Relaxed surfaces of NaNb2Ta6Ge8Sb8 (P4/nmm)

Miller indices refer to the conventional cell with roughly a = 3.7 Å, c = 70.1 Å. A slab's termination, or an adsorbate's site, needn't be the most stable one. Unless it was free, the lattice is the bulk crystal's, which may come from another functional.

A (001) slab (16 Ge, 2 Na, 4 Nb, 16 Sb and 12 Ta atoms), relaxed in r2SCAN+rVV10:
50
Lattice="3.7203 0 0 0 3.7203 0 0 0 82.431" pbc="T T F"
Na 0.93 0.93 7.386
Sb 2.79 2.79 9.335
Nb 0.93 0.93 10.669
Ge 2.79 0.93 12.638
Ge 0.93 2.79 12.638
Nb 2.79 2.79 14.672
Sb 0.93 0.93 15.816
Sb 2.79 2.79 17.665
Ta 0.93 0.93 18.832
Ge 2.79 0.93 20.829
Ge 0.93 2.79 20.829
Ta 2.79 2.79 22.835
Sb 0.93 0.93 23.984
Sb 2.79 2.79 25.836
Ta 0.93 0.93 26.983
Ge 2.79 0.93 28.986
Ge 0.93 2.79 28.986
Ta 2.79 2.79 30.989
Sb 0.93 0.93 32.136
Sb 2.79 2.79 33.988
Ta 0.93 0.93 35.136
Ge 2.79 0.93 37.139
Ge 0.93 2.79 37.139
Ta 2.79 2.79 39.142
Sb 0.93 0.93 40.29
Sb 2.79 2.79 42.141
Ta 0.93 0.93 43.289
Ge 2.79 0.93 45.292
Ge 0.93 2.79 45.292
Ta 2.79 2.79 47.295
Sb 0.93 0.93 48.443
Sb 2.79 2.79 50.295
Ta 0.93 0.93 51.442
Ge 2.79 0.93 53.445
Ge 0.93 2.79 53.445
Ta 2.79 2.79 55.448
Sb 0.93 0.93 56.595
Sb 2.79 2.79 58.447
Ta 0.93 0.93 59.596
Ge 2.79 0.93 61.602
Ge 0.93 2.79 61.602
Ta 2.79 2.79 63.599
Sb 0.93 0.93 64.766
Sb 2.79 2.79 66.615
Nb 0.93 0.93 67.759
Ge 2.79 0.93 69.793
Ge 0.93 2.79 69.793
Nb 2.79 2.79 71.762
Sb 0.93 0.93 73.096
Na 2.79 2.79 75.045

A (115) slab (64 Ge, 8 Na, 16 Nb, 64 Sb and 48 Ta atoms), relaxed in r2SCAN+rVV10 with the first 84 atoms held:
200
Lattice="5.2613 0 0 2.6307 71.1593 0 0 0 26.6565" pbc="T T F"
Ge 3.946 40.636 11.169
Ge 6.577 40.636 11.169
Sb 5.261 62.355 11.239
Sb 2.631 5.887 11.325
Ge 1.315 27.606 11.395
Ge 3.946 27.606 11.395
Ta 2.631 21.275 11.543
Na 2.631 35.301 11.504
Ta 2.631 63.481 11.451
Ge 3.946 57.192 11.606
Ge 6.577 57.192 11.606
Sb 5.261 7.711 11.668
Sb 5.261 22.422 11.758
Ta 2.631 50.902 11.761
Ta 2.631 8.838 11.88
Sb 5.261 37.161 11.854
Ge 1.315 2.548 12.036
Ge 3.946 2.548 12.036
Sb 5.261 52.031 11.974
Sb 2.631 24.241 12.1
Nb 2.631 38.456 12.097
Ta 5.261 67.419 12.191
Nb 5.261 25.363 12.311
Sb 2.631 53.855 12.317
Sb 2.631 68.546 12.403
Ge 1.315 19.069 12.466
Ge 3.946 19.069 12.466
Ta 5.261 54.98 12.528
Ta 5.261 12.775 12.621
Ge 3.946 48.687 12.683
Ge 6.577 48.687 12.683
Sb 5.261 70.369 12.746
Sb 2.631 13.901 12.832
Nb 5.261 42.392 12.838
Ta 5.261 0.336 12.958
Sb 2.631 43.514 13.049
Nb 2.631 29.299 13.052
Ge 3.946 65.207 13.114
Ge 6.577 65.207 13.114
Sb 5.261 15.724 13.175
Sb 5.261 30.594 13.295
Ta 2.631 58.918 13.269
Ta 2.631 16.853 13.388
Sb 5.261 45.333 13.391
Ge 1.315 10.563 13.543
Ge 3.946 10.563 13.543
Sb 5.261 60.045 13.481
Na 2.631 32.454 13.645
Ta 2.631 46.48 13.606
Ta 2.631 4.274 13.699
Ge 3.946 40.15 13.754
Ge 6.577 40.15 13.754
Sb 2.631 61.868 13.824
Sb 5.261 5.401 13.91
Ge 1.315 27.12 13.98
Ge 3.946 27.12 13.98
Ta 5.261 62.995 14.036
Ta 5.261 20.789 14.128
Na 5.261 34.815 14.089
Ge 3.946 56.706 14.191
Ge 6.577 56.706 14.191
Sb 2.631 7.225 14.253
Sb 2.631 21.936 14.344
Ta 5.261 50.416 14.347
Sb 2.631 36.675 14.439
Ta 5.261 8.351 14.465
Ge 1.315 2.062 14.621
Ge 3.946 2.062 14.621
Sb 2.631 51.545 14.559
Sb 5.261 23.755 14.686
Nb 5.261 37.97 14.683
Ta 2.631 66.933 14.776
Nb 2.631 24.877 14.897
Sb 5.261 53.368 14.902
Sb 5.261 68.06 14.988
Ge 1.315 18.582 15.051
Ge 3.946 18.582 15.051
Ta 2.631 54.494 15.114
Ta 2.631 12.289 15.206
Ge 3.946 48.201 15.268
Ge 6.577 48.201 15.268
Sb 2.631 69.883 15.331
Sb 5.261 13.415 15.418
Nb 2.631 41.906 15.423
Sb 2.631 14.665 7.458
Sb 2.631 44.32 7.728
Ta 5.261 13.69 7.758
Sb 5.261 31.097 7.831
Sb 5.261 16.75 7.878
Na 2.631 33.298 7.929
Nb 5.261 43.314 7.93
Sb 5.261 46.4 8.107
Ge 1.328 11.468 8.261
Ge 3.933 11.468 8.261
Nb 2.631 30.165 8.364
Sb 5.261 6.162 8.536
Ta 2.631 17.638 8.453
Ge 3.943 41.106 8.548
Ge 6.58 41.106 8.548
Na 5.261 35.919 8.64
Ta 2.631 47.278 8.681
Ta 2.631 5.158 8.774
Ge 1.304 27.977 8.777
Ge 3.957 27.977 8.777
Sb 2.631 8.232 8.953
Sb 2.631 22.813 8.976
Ge 3.94 57.648 9.052
Ge 6.583 57.648 9.052
Ta 5.261 21.744 9.176
Sb 2.631 37.754 9.241
Sb 2.631 52.46 9.181
Ge 1.306 2.967 9.363
Ge 3.956 2.967 9.363
Ta 5.261 9.262 9.361
Sb 5.261 24.743 9.411
Ta 5.261 51.395 9.397
Nb 5.261 38.947 9.641
Sb 5.261 54.438 9.598
Sb 5.261 68.848 9.592
Ge 1.321 19.544 9.719
Ge 3.94 19.544 9.719
Nb 2.631 25.787 9.811
Ta 2.631 67.842 9.836
Ge 3.942 49.183 9.935
Ge 6.581 49.183 9.935
Ta 2.631 55.456 10.035
Sb 2.631 70.909 10.044
Ta 2.631 13.235 10.069
Sb 5.261 14.417 10.322
Nb 2.631 42.858 10.31
Ta 2.631 0.776 10.449
Ge 3.954 65.647 10.417
Ge 6.569 65.647 10.417
Nb 5.261 29.77 10.539
Sb 5.261 44.038 10.515
Sb 2.631 16.116 10.634
Na 5.261 32.987 10.646
Sb 2.631 60.471 10.713
Ta 5.261 17.32 10.818
Ta 5.261 59.346 10.752
Ge 1.313 11.035 10.922
Ge 3.948 11.035 10.922
Sb 2.631 31.162 10.878
Sb 2.631 45.744 10.86
Ta 5.261 46.95 11.035
Ta 5.261 4.749 11.15
Nb 5.261 28.81 15.518
Ta 5.261 71.021 15.506
Ge 3.948 64.735 15.734
Ge 6.574 64.735 15.734
Sb 5.261 42.983 15.752
Ta 5.261 58.446 15.842
Sb 2.631 15.289 15.94
Ta 5.261 16.426 15.899
Sb 2.631 30.021 15.901
Sb 2.631 59.652 16.025
Sb 2.631 44.918 16.134
Ta 5.261 46.044 16.123
Ta 5.261 3.834 16.207
Ge 1.308 10.123 16.241
Ge 3.954 10.123 16.241
Sb 5.261 61.351 16.336
Na 5.261 31.893 16.409
Ge 3.955 39.756 16.413
Ge 6.567 39.756 16.413
Sb 2.631 4.859 16.612
Ta 2.631 20.321 16.623
Ge 1.31 26.662 16.618
Ge 3.951 26.662 16.618
Ta 2.631 62.535 16.587
Ta 2.631 7.928 16.821
Ta 2.631 49.939 16.839
Ge 3.941 56.218 16.947
Ge 6.582 56.218 16.947
Sb 5.261 21.353 17.035
Na 2.631 34.448 17.018
Nb 2.631 37.595 16.961
Sb 5.261 6.925 17.065
Ge 1.325 1.643 17.293
Ge 3.936 1.643 17.293
Nb 5.261 24.462 17.268
Sb 5.261 50.957 17.279
Ta 5.261 66.508 17.296
Sb 5.261 36.684 17.407
Sb 2.631 23.411 17.456
Ta 5.261 54.005 17.479
Ge 1.317 18.13 17.601
Ge 3.944 18.13 17.601
Sb 2.631 52.939 17.693
Sb 2.631 67.539 17.703
Ge 3.94 47.743 17.819
Ge 6.582 47.743 17.819
Ta 2.631 70.611 17.883
Sb 5.261 69.606 18.12
Ta 2.631 58.129 18.206
Ge 3.933 64.301 18.396
Ge 6.59 64.301 18.396
Sb 5.261 59.012 18.78
Ta 5.261 62.079 18.898
Sb 2.631 61.108 19.198

A (113) slab (64 Ge, 8 Na, 16 Nb, 64 Sb and 48 Ta atoms), relaxed in r2SCAN+rVV10 with the first 72 atoms held:
200
Lattice="5.2613 0 0 2.6307 70.377 0 0 0 25.1672" pbc="T T F"
Ta 5.261 1.029 10.66
Sb 5.261 24.511 10.662
Nb 2.631 25.645 10.79
Ta 2.631 50.78 10.98
Ta 2.631 5.01 11.109
Ge 3.946 40.498 11.143
Ge 6.577 40.498 11.143
Sb 5.261 51.921 11.108
Sb 5.261 6.149 11.238
Nb 5.261 29.625 11.24
Sb 2.631 53.765 11.316
Ge 3.946 65.145 11.277
Ge 6.577 65.145 11.277
Sb 2.631 7.993 11.446
Ge 1.315 19.379 11.407
Ge 3.946 19.379 11.407
Sb 2.631 30.934 11.387
Ta 5.261 54.903 11.445
Ta 5.261 9.133 11.574
Na 5.261 32.815 11.6
Na 2.631 35.202 11.869
Ta 2.631 58.884 11.894
Ta 2.631 13.114 12.024
Sb 5.261 60.024 12.023
Sb 5.261 37.083 12.081
Ge 3.946 48.638 12.062
Ge 6.577 48.638 12.062
Ge 1.315 2.872 12.192
Ge 3.946 2.872 12.192
Sb 5.261 14.252 12.152
Nb 2.631 38.392 12.229
Sb 2.631 61.868 12.231
Ge 1.315 27.519 12.326
Ge 3.946 27.519 12.326
Sb 2.631 16.096 12.36
Ta 5.261 63.007 12.359
Ta 5.261 17.237 12.489
Nb 5.261 42.372 12.678
Sb 2.631 43.506 12.806
Ta 2.631 66.989 12.809
Ta 2.631 21.217 12.938
Sb 5.261 68.128 12.937
Sb 5.261 45.345 13.014
Ge 3.946 56.747 12.977
Ge 6.577 56.747 12.977
Ge 1.315 10.975 13.106
Ge 3.946 10.975 13.106
Sb 5.261 22.377 13.069
Ta 2.631 46.505 13.145
Sb 2.631 69.971 13.145
Ta 2.631 0.734 13.274
Sb 2.631 24.216 13.277
Nb 5.261 25.35 13.405
Ta 5.261 50.485 13.594
Ta 5.261 4.715 13.723
Sb 2.631 51.626 13.723
Ge 3.946 40.203 13.757
Ge 6.577 40.203 13.757
Sb 2.631 5.854 13.852
Nb 2.631 29.33 13.854
Sb 5.261 53.47 13.931
Ge 3.946 64.85 13.891
Ge 6.577 64.85 13.891
Ge 1.315 19.084 14.021
Ge 3.946 19.084 14.021
Sb 5.261 30.639 14.001
Sb 5.261 7.698 14.06
Ta 2.631 54.608 14.059
Ta 2.631 8.838 14.188
Na 2.631 32.52 14.214
Na 5.261 34.907 14.483
Ta 5.261 58.589 14.508
Sb 2.631 43.916 7.438
Sb 5.261 68.499 7.52
Sb 5.261 22.702 7.664
Nb 5.261 42.928 7.717
Sb 5.261 46.021 7.666
Sb 5.261 0.249 7.774
Ge 3.941 57.309 7.809
Ge 6.582 57.309 7.809
Ge 1.321 11.54 7.939
Ge 3.941 11.54 7.939
Sb 2.631 24.855 7.922
Ta 2.631 67.56 7.891
Ta 2.631 21.786 8.035
Ta 2.631 46.94 8.173
Ta 2.631 1.166 8.289
Nb 5.261 25.829 8.345
Sb 2.631 52.147 8.295
Sb 2.631 6.378 8.424
Ge 3.943 40.771 8.494
Ge 6.579 40.771 8.494
Sb 5.261 30.976 8.554
Ta 5.261 51.099 8.585
Sb 5.261 54.156 8.56
Ge 3.957 65.389 8.576
Ge 6.566 65.389 8.576
Ta 5.261 5.332 8.714
Sb 5.261 8.39 8.689
Ge 1.301 19.623 8.712
Ge 3.96 19.623 8.712
Na 2.631 33.045 8.763
Nb 2.631 29.862 8.93
Ta 2.631 55.198 8.931
Ta 2.631 9.43 9.061
Na 5.261 35.528 9.095
Ge 3.942 48.932 9.282
Ge 6.581 48.932 9.282
Sb 2.631 60.246 9.262
Ge 1.321 3.166 9.4
Ge 3.94 3.166 9.4
Sb 2.631 14.479 9.392
Sb 2.631 37.461 9.44
Ta 5.261 59.125 9.362
Ta 5.261 13.356 9.492
Sb 5.261 62.216 9.477
Sb 5.261 16.441 9.604
Ge 1.302 27.757 9.587
Ge 3.96 27.757 9.587
Nb 5.261 38.694 9.737
Ta 2.631 63.289 9.83
Ta 2.631 17.52 9.961
Nb 2.631 42.65 10.12
Sb 5.261 43.842 10.241
Ta 5.261 67.272 10.237
Ta 5.261 21.521 10.371
Ge 3.946 57.032 10.396
Ge 6.577 57.032 10.396
Sb 2.631 68.467 10.396
Ge 1.315 11.261 10.525
Ge 3.946 11.261 10.525
Sb 2.631 22.708 10.535
Sb 2.631 45.57 10.458
Ta 5.261 46.786 10.544
Sb 5.261 70.186 10.575
Ta 5.261 12.829 14.622
Sb 2.631 36.724 14.554
Ge 3.946 48.361 14.641
Ge 6.577 48.361 14.641
Sb 2.631 59.81 14.592
Sb 2.631 14.043 14.72
Ge 1.315 2.587 14.772
Ge 3.946 2.587 14.772
Nb 5.261 38.114 14.78
Sb 5.261 61.528 14.773
Sb 5.261 15.762 14.901
Ge 1.324 27.184 14.878
Ge 3.937 27.184 14.878
Ta 2.631 62.724 14.932
Ta 2.631 16.955 15.059
Nb 2.631 42.119 15.197
Ta 5.261 66.707 15.339
Ta 5.261 20.935 15.468
Sb 5.261 43.193 15.517
Ta 5.261 46.275 15.675
Sb 2.631 67.779 15.692
Ta 5.261 0.493 15.805
Sb 2.631 22.001 15.817
Sb 2.631 45.151 15.78
Ge 3.94 56.453 15.768
Ge 6.583 56.453 15.768
Ge 1.32 10.687 15.892
Ge 3.941 10.687 15.892
Nb 2.631 25.081 15.94
Sb 5.261 69.75 15.906
Sb 5.261 24.004 16.019
Ta 2.631 50.193 16.107
Ta 2.631 4.419 16.237
Nb 5.261 28.93 16.336
Ge 3.956 40.027 16.402
Ge 6.566 40.027 16.402
Sb 5.261 51.238 16.477
Ta 5.261 54.288 16.456
Sb 5.261 5.46 16.609
Ta 5.261 8.52 16.583
Ge 3.935 64.606 16.591
Ge 6.587 64.606 16.591
Ge 1.326 18.835 16.717
Ge 3.935 18.835 16.717
Sb 2.631 30.05 16.723
Sb 2.631 53.242 16.747
Sb 2.631 7.473 16.874
Ta 2.631 58.452 16.879
Ta 2.631 12.685 17.006
Nb 2.631 37.876 17.004
Na 5.261 32.045 17.057
Ge 3.94 48.084 17.227
Ge 6.583 48.084 17.227
Ta 5.261 62.436 17.278
Ge 1.32 2.309 17.359
Ge 3.941 2.309 17.359
Ta 5.261 16.666 17.408
Sb 5.261 59.369 17.394
Sb 5.261 13.602 17.513
Ge 1.318 26.898 17.456
Ge 3.943 26.898 17.456
Na 2.631 34.764 17.464
Sb 5.261 37.034 17.578
Sb 2.631 61.497 17.648
Sb 2.631 15.729 17.78

A (112) slab (64 Ge, 8 Na, 16 Nb, 64 Sb and 48 Ta atoms), relaxed in r2SCAN+rVV10 with the first 74 atoms held:
200
Lattice="5.2613 0 0 0 70.1308 0 0 0 25.393" pbc="T T F"
Ta 2.631 13.505 10.747
Sb 0 14.648 10.833
Ta 0 50.909 10.923
Sb 2.631 16.497 10.972
Sb 2.631 52.054 11.009
Ta 0 17.643 11.059
Sb 0 53.904 11.149
Ta 2.631 55.047 11.235
Ge 1.315 3.276 11.297
Ge 3.946 3.276 11.297
Ta 2.631 21.637 11.359
Sb 0 22.801 11.447
Ge 1.315 40.64 11.47
Ge 3.946 40.64 11.47
Ta 0 59.042 11.535
Sb 2.631 24.646 11.586
Sb 2.631 60.185 11.621
Nb 0 25.784 11.671
Sb 0 62.036 11.76
Ta 2.631 63.179 11.846
Ge 1.315 11.409 11.909
Ge 3.946 11.409 11.909
Nb 2.631 29.778 11.972
Sb 0 31.092 12.07
Ge 1.315 48.809 12.084
Ge 3.946 48.809 12.084
Ta 0 67.174 12.147
Na 2.631 32.98 12.212
Sb 2.631 68.318 12.233
Sb 0 0.037 12.372
Na 0 35.375 12.393
Ta 2.631 1.18 12.458
Ge 1.315 19.546 12.521
Ge 3.946 19.546 12.521
Sb 2.631 37.262 12.535
Nb 0 38.576 12.634
Ge 1.315 56.946 12.696
Ge 3.946 56.946 12.696
Ta 0 5.176 12.759
Sb 2.631 6.319 12.845
Nb 2.631 42.57 12.934
Sb 0 8.169 12.984
Sb 0 43.708 13.02
Ta 2.631 9.313 13.07
Ge 1.315 27.715 13.135
Ge 3.946 27.715 13.135
Sb 2.631 45.554 13.158
Ta 0 46.718 13.246
Ge 1.315 65.078 13.308
Ge 3.946 65.078 13.308
Ta 0 13.308 13.371
Sb 2.631 14.45 13.457
Ta 2.631 50.711 13.546
Sb 0 16.3 13.596
Sb 0 51.857 13.633
Ta 2.631 17.446 13.682
Sb 2.631 53.707 13.772
Ge 1.315 3.079 13.92
Ge 3.946 3.079 13.92
Ta 0 54.849 13.858
Ta 0 21.439 13.982
Sb 2.631 22.603 14.07
Ge 1.315 40.443 14.093
Ge 3.946 40.443 14.093
Sb 0 24.449 14.209
Ta 2.631 58.845 14.158
Sb 0 59.988 14.244
Nb 2.631 25.587 14.294
Sb 2.631 61.838 14.384
Ge 1.315 11.211 14.532
Ge 3.946 11.211 14.532
Ta 0 62.982 14.47
Nb 0 29.581 14.595
Sb 2.631 30.895 14.694
Sb 2.632 6.489 7.419
Sb 0.001 8.617 7.6
Sb 5.258 43.923 7.644
Ge 3.952 57.329 7.636
Ta 0.002 5.562 7.824
Sb 2.623 46.034 7.785
Sb 2.631 14.765 8
Ge 1.318 28.048 7.977
Ge 3.942 28.047 7.977
Nb 2.628 42.946 7.956
Ta 2.632 9.559 8.071
Ge 1.327 65.445 8.125
Ge 3.964 65.452 8.13
Sb 0 16.786 8.155
Sb 5.236 52.2 8.193
Ta 0 13.747 8.346
Ta 5.252 46.973 8.259
Sb 2.573 54.213 8.326
Ta 2.607 51.157 8.516
Ge 1.327 3.419 8.59
Ge 3.937 3.419 8.59
Ta 2.631 17.74 8.638
Sb 2.63 22.892 8.626
Sb 0 24.951 8.83
Ge 1.312 40.819 8.813
Ge 3.947 40.819 8.813
Ta 5.2 55.216 8.755
Sb 0.053 60.291 8.788
Ta 0 21.877 8.954
Sb 2.651 62.311 8.997
Ge 1.321 11.598 9.11
Ge 3.941 11.598 9.111
Nb 2.631 25.969 9.137
Ta 2.689 59.221 9.053
Sb 2.63 31.059 9.308
Ge 1.302 49.005 9.289
Ge 3.94 49.01 9.292
Ta 0.016 63.391 9.317
Na 0 33.077 9.393
Nb 5.261 29.85 9.46
Sb 0.007 68.43 9.462
Sb 2.633 0.28 9.608
Na 2.63 35.595 9.614
Ta 2.639 67.319 9.606
Ge 1.315 19.746 9.723
Ge 3.946 19.746 9.724
Ta 0.002 1.366 9.92
Sb 0 37.559 9.882
Ge 1.318 57.148 9.914
Nb 2.63 38.79 10.131
Ge 3.95 57.134 10.136
Ta 2.631 5.362 10.178
Sb 0 6.561 10.294
Sb 2.631 8.288 10.409
Nb 5.26 42.755 10.369
Sb 2.629 43.951 10.445
Ta 0 9.504 10.461
Ge 1.323 27.86 10.56
Ge 3.938 27.86 10.56
Sb 5.258 45.687 10.594
Ta 2.627 46.905 10.635
Ge 1.32 65.27 10.721
Ge 3.949 65.265 10.723
Ge 1.311 48.63 14.668
Ge 3.942 48.625 14.671
Ta 2.634 66.982 14.756
Sb 0.003 68.198 14.809
Sb 2.632 69.925 14.922
Ta 0.001 0.993 15.038
Sb 0 36.959 15.012
Ge 1.317 19.349 15.105
Ge 3.944 19.349 15.105
Nb 2.63 38.388 15.195
Ta 2.631 4.988 15.299
Ge 1.31 56.758 15.257
Na 0 32.748 15.352
Nb 5.259 42.414 15.459
Ge 3.944 56.744 15.477
Sb 0 6.071 15.612
Ta 0 9.154 15.618
Na 2.631 35.182 15.68
Sb 2.629 43.502 15.738
Sb 2.631 8.049 15.753
Ge 1.303 27.438 15.845
Ge 3.958 27.438 15.845
Ta 2.622 46.584 15.786
Ta 2.631 13.083 15.904
Sb 5.254 45.47 15.936
Ta 5.245 50.506 16.075
Ge 1.32 64.882 16.108
Ge 3.96 64.887 16.111
Sb 0 14.157 16.223
Ta 0 17.297 16.216
Ta 2.575 54.673 16.341
Sb 2.631 16.17 16.369
Sb 2.61 51.592 16.393
Ta 2.631 21.225 16.502
Ge 1.306 2.934 16.628
Ge 3.959 2.934 16.628
Sb 5.211 53.602 16.606
Ta 0.059 58.674 16.638
Nb 0 25.331 16.742
Ge 1.326 40.369 16.737
Ge 3.932 40.369 16.738
Sb 0 22.28 16.828
Nb 2.631 29.363 16.902
Ta 2.654 62.735 16.877
Sb 2.631 24.271 16.989
Ge 1.317 11.026 17.121
Ge 3.944 11.025 17.121
Sb 2.687 59.678 17.068
Ta 0.009 66.924 17.144
Sb 0.024 61.691 17.199
Ge 1.296 48.446 17.26
Ge 3.936 48.454 17.266
Ta 2.634 0.79 17.392
Nb 5.259 38.241 17.399
Sb 0 30.242 17.57
Sb 2.638 67.861 17.619
Ge 1.316 19.16 17.696
Ge 3.946 19.161 17.696
Ge 1.312 56.563 17.758
Sb 0.003 69.999 17.798
Na 2.631 32.301 18.092
Sb 2.629 37.478 18.088
Na 5.26 35.253 18.454

A (112) slab (64 Ge, 8 Na, 16 Nb, 64 Sb and 48 Ta atoms), relaxed in r2SCAN+rVV10 with the first 74 atoms held:
200
Lattice="5.2613 0 0 0 70.1308 0 0 0 25.393" pbc="T T F"
Sb 0 22.801 10.835
Ge 1.315 40.64 10.858
Ge 3.946 40.64 10.858
Ta 0 59.042 10.923
Sb 2.631 24.646 10.974
Sb 2.631 60.185 11.009
Nb 0 25.784 11.059
Sb 0 62.036 11.149
Ta 2.631 63.179 11.235
Ge 1.315 11.409 11.297
Ge 3.946 11.409 11.297
Nb 2.631 29.778 11.36
Sb 0 31.092 11.459
Ge 1.315 48.809 11.472
Ge 3.946 48.809 11.472
Ta 0 67.174 11.535
Na 2.631 32.98 11.601
Sb 2.631 68.318 11.621
Sb 0 0.037 11.76
Ta 2.631 1.18 11.846
Na 0 35.375 11.781
Ge 1.315 19.546 11.909
Ge 3.946 19.546 11.909
Sb 2.631 37.262 11.923
Nb 0 38.576 12.022
Ta 0 5.176 12.147
Ge 1.315 56.946 12.085
Ge 3.946 56.946 12.085
Sb 2.631 6.319 12.233
Nb 2.631 42.57 12.322
Sb 0 8.169 12.372
Sb 0 43.708 12.408
Ta 2.631 9.313 12.458
Ge 1.315 27.715 12.524
Ge 3.946 27.715 12.524
Sb 2.631 45.554 12.547
Ta 0 46.718 12.634
Ge 1.315 65.078 12.696
Ge 3.946 65.078 12.696
Ta 0 13.308 12.759
Sb 2.631 14.45 12.845
Ta 2.631 50.711 12.935
Sb 0 16.3 12.984
Sb 0 51.857 13.021
Ta 2.631 17.446 13.07
Sb 2.631 53.707 13.16
Ta 0 54.849 13.246
Ge 1.315 3.079 13.308
Ge 3.946 3.079 13.308
Ta 0 21.439 13.371
Sb 2.631 22.603 13.458
Ge 1.315 40.443 13.481
Ge 3.946 40.443 13.481
Ta 2.631 58.845 13.547
Sb 0 24.449 13.597
Sb 0 59.988 13.633
Nb 2.631 25.587 13.683
Sb 2.631 61.838 13.772
Ge 1.315 11.211 13.92
Ge 3.946 11.211 13.92
Ta 0 62.982 13.858
Nb 0 29.581 13.983
Sb 2.631 30.895 14.082
Ge 1.315 48.612 14.096
Ge 3.946 48.612 14.096
Na 0 32.782 14.224
Ta 2.631 66.977 14.158
Sb 0 68.12 14.244
Na 2.631 35.178 14.404
Sb 2.631 69.97 14.384
Ta 0 0.983 14.47
Ge 1.315 19.348 14.532
Ge 3.946 19.348 14.532
Sb 0 37.065 14.546
Sb 2.629 14.622 7.417
Sb 5.26 16.745 7.601
Sb 0.003 52.02 7.593
Ge 1.311 65.463 7.635
Ta 5.26 13.693 7.824
Sb 2.638 54.161 7.777
Sb 2.631 22.884 8.013
Ta 2.634 51.101 7.999
Ge 3.935 3.446 8.124
Ge 1.298 3.454 8.13
Ta 2.63 17.686 8.074
Sb 0 24.883 8.19
Sb 0.025 60.332 8.194
Ge 3.949 40.85 8.288
Ge 1.313 40.852 8.288
Ta 0.009 55.098 8.25
Sb 2.687 62.346 8.325
Ta 0 21.863 8.356
Ta 2.654 59.288 8.516
Ge 1.325 11.55 8.59
Ge 3.934 11.55 8.59
Nb 2.631 25.891 8.61
Sb 2.631 31.015 8.621
Na 5.261 33.101 8.74
Ge 1.306 48.957 8.769
Ge 3.959 48.957 8.769
Ta 0.06 63.349 8.755
Sb 5.209 68.422 8.789
Sb 2.61 0.313 8.996
Nb 0 29.928 9.039
Na 2.631 35.664 8.961
Ge 1.321 19.723 9.114
Ge 3.94 19.723 9.112
Ta 2.573 67.353 9.053
Sb 0 37.685 9.184
Ta 5.245 1.393 9.317
Ge 1.32 57.141 9.285
Ge 3.96 57.136 9.283
Sb 5.254 6.431 9.462
Nb 2.631 38.837 9.497
Ta 2.622 5.32 9.606
Sb 2.629 8.412 9.608
Sb 2.631 43.809 9.658
Ge 1.322 27.854 9.788
Ge 3.939 27.854 9.788
Nb 0 42.727 9.769
Sb 0 45.821 9.788
Ta 5.259 9.498 9.92
Ge 3.943 65.281 9.915
Ta 2.631 46.905 10.094
Ge 1.311 65.266 10.136
Ta 2.63 13.494 10.177
Sb 0 14.693 10.295
Sb 2.63 16.418 10.412
Ta 0.001 50.898 10.357
Ta 0 17.635 10.462
Sb 2.632 52.098 10.47
Sb 0.003 53.824 10.585
Ta 2.634 55.041 10.637
Ge 1.311 3.266 10.723
Ge 3.941 3.271 10.721
Ta 2.631 21.636 10.745
Nb 2.631 38.393 14.637
Ge 1.319 56.754 14.672
Ge 3.949 56.759 14.67
Ta 2.627 4.983 14.756
Sb 5.259 6.199 14.809
Sb 2.629 7.927 14.922
Nb 0 42.406 14.904
Ta 5.26 9.125 15.038
Sb 2.631 43.609 15
Ge 1.308 27.478 15.087
Ge 3.953 27.477 15.087
Sb 0 45.345 15.093
Ta 2.631 46.535 15.212
Ta 2.63 13.121 15.299
Ge 3.95 64.89 15.257
Ta 0.002 50.531 15.47
Ge 1.318 64.875 15.478
Sb 0 14.206 15.615
Ta 0 17.287 15.616
Sb 2.63 16.178 15.75
Sb 2.633 51.62 15.783
Ta 2.639 54.705 15.786
Ta 2.631 21.216 15.905
Sb 0.007 53.592 15.932
Ge 1.301 2.888 16.111
Ge 3.941 2.883 16.108
Ta 0.017 58.632 16.076
Sb 0 22.271 16.216
Nb 0 25.416 16.224
Ge 1.329 40.344 16.199
Ge 3.933 40.343 16.199
Ta 2.688 62.803 16.34
Sb 2.63 24.342 16.36
Sb 2.651 59.712 16.396
Nb 2.631 29.276 16.483
Ge 1.303 11.067 16.629
Ge 3.955 11.067 16.629
Sb 0.053 61.734 16.604
Ta 5.202 66.806 16.638
Sb 0.001 30.419 16.811
Ge 1.329 48.487 16.801
Ge 3.935 48.487 16.8
Ta 2.607 0.737 16.877
Nb 0 38.267 16.95
Ta 5.252 4.925 17.144
Ge 1.318 19.158 17.119
Ge 3.943 19.158 17.119
Na 2.63 32.447 17.051
Sb 2.574 67.81 17.068
Sb 5.237 69.823 17.199
Na 0 35.095 17.28
Ge 1.327 56.58 17.269
Ge 3.964 56.572 17.263
Ta 2.627 8.922 17.392
Sb 2.631 37.202 17.394
Nb 2.631 42.323 17.354
Sb 2.623 5.861 17.618
Ta 0.001 46.353 17.559
Ge 1.313 27.279 17.672
Ge 3.947 27.278 17.672
Sb 0.001 43.297 17.748
Sb 5.258 8.001 17.798
Ge 3.951 64.694 17.758
Sb 2.632 45.449 17.963
